Relaxed crystal structures

Cu2ZnSiTeSe3 (Cm), relaxed in r2SCANh:
{"group": "Cm", "cell": {"a": 8.009, "b": 7.915, "c": 6.893, "beta": 124.91}, "sites": [["Cu", "4b", 0, 0.2347, 0], ["Zn", "2a", 0.4953, 0, 0.4787], ["Si", "2a", 0.9781, 0, 0.4798], ["Te", "2a", 0.3599, 0, 0.7474], ["Se", "2a", 0.8722, 0, 0.7276], ["Se", "4b", 0.3655, 0.2649, 0.2357]]}

Cu2ZnSiTeSe3 (P1), relaxed in r2SCANh:
{"group": "P1", "cell": {"a": 5.669, "b": 5.681, "c": 6.867, "alpha": 65.14, "beta": 66.16, "gamma": 90.3}, "sites": [["Cu", "1a", 0, 0, 0], ["Cu", "1a", 0.7324, 0.2146, 0.5237], ["Zn", "1a", 0.4704, 0.4714, 0.0048], ["Si", "1a", 0.2139, 0.7361, 0.5208], ["Te", "1a", 0.6019, 0.6156, 0.2657], ["Se", "1a", 0.0986, 0.0876, 0.2774], ["Se", "1a", 0.8695, 0.3688, 0.7568], ["Se", "1a", 0.3399, 0.8501, 0.7564]]}

Cu2MgSiSe2S2 (C2), relaxed in r2SCANh:
{"group": "C2", "cell": {"a": 11.847, "b": 5.528, "c": 5.538, "beta": 117.1}, "sites": [["Cu", "4c", 0.2503, 0, 0.2784], ["Mg", "2a", 0, 0.5105, 0], ["Si", "2b", 0, 0.9851, 0.5], ["Se", "4c", 0.1296, 0.2213, 0.8563], ["S", "4c", 0.1227, 0.7694, 0.3974]]}

Ag2HgSiTe2Se2 (C2), relaxed in r2SCANh:
{"group": "C2", "cell": {"a": 13.623, "b": 6.074, "c": 6.038, "beta": 114.97}, "sites": [["Ag", "4c", 0.2489, 0, 0.2884], ["Hg", "2a", 0, 0.5631, 0], ["Si", "2b", 0, 0.0583, 0.5], ["Te", "4c", 0.1293, 0.8104, 0.8349], ["Se", "4c", 0.108, 0.2548, 0.3693]]}

Ag2HgSiTe2Se2 (C2), relaxed in r2SCANh:
{"group": "C2", "cell": {"a": 8.856, "b": 11.688, "c": 6.339, "beta": 135.7}, "sites": [["Ag", "2a", 0, 0, 0], ["Ag", "2b", 0, 0.2795, 0.5], ["Hg", "2a", 0, 0.5299, 0], ["Si", "2b", 0, 0.7836, 0.5], ["Te", "4c", 0.2437, 0.6576, 0.9629], ["Se", "4c", 0.2774, 0.3882, 0.4909]]}

Ag2HgSiTe2Se2 (Fmm2), no spin, relaxed in r2SCANh:
{"group": "Fmm2", "cell": {"a": 8.74, "b": 8.587, "c": 12.229}, "sites": [["Hg", "4a", 0, 0, 0], ["Si", "4a", 0, 0, 0.4739], ["Ag", "8b", 0.25, 0.25, 0.2507], ["Te", "8d", 0.2792, 0, 0.1075], ["Se", "8c", 0, 0.2793, 0.8701]]}

Ag2CdSiTeSe3 (P1), relaxed in r2SCANh:
{"group": "P1", "cell": {"a": 6.109, "b": 6.172, "c": 7.222, "alpha": 63.83, "beta": 65.48, "gamma": 90.06}, "sites": [["Ag", "1a", 0, 0, 0], ["Ag", "1a", 0.7143, 0.2183, 0.5222], ["Cd", "1a", 0.4658, 0.4667, 0.0102], ["Si", "1a", 0.2028, 0.733, 0.525], ["Te", "1a", 0.5692, 0.6312, 0.2752], ["Se", "1a", 0.0988, 0.0659, 0.2973], ["Se", "1a", 0.882, 0.3939, 0.7437], ["Se", "1a", 0.3198, 0.8294, 0.7473]]}

Cu2MgSiSe2S2 (C2), relaxed in r2SCANh:
{"group": "C2", "cell": {"a": 7.643, "b": 10.906, "c": 5.429, "beta": 134.28}, "sites": [["Cu", "2a", 0, 0, 0], ["Cu", "2b", 0, 0.275, 0.5], ["Mg", "2a", 0, 0.5034, 0], ["Si", "2b", 0, 0.7657, 0.5], ["Se", "4c", 0.2511, 0.6469, 0.9809], ["S", "4c", 0.2788, 0.3792, 0.5197]]}
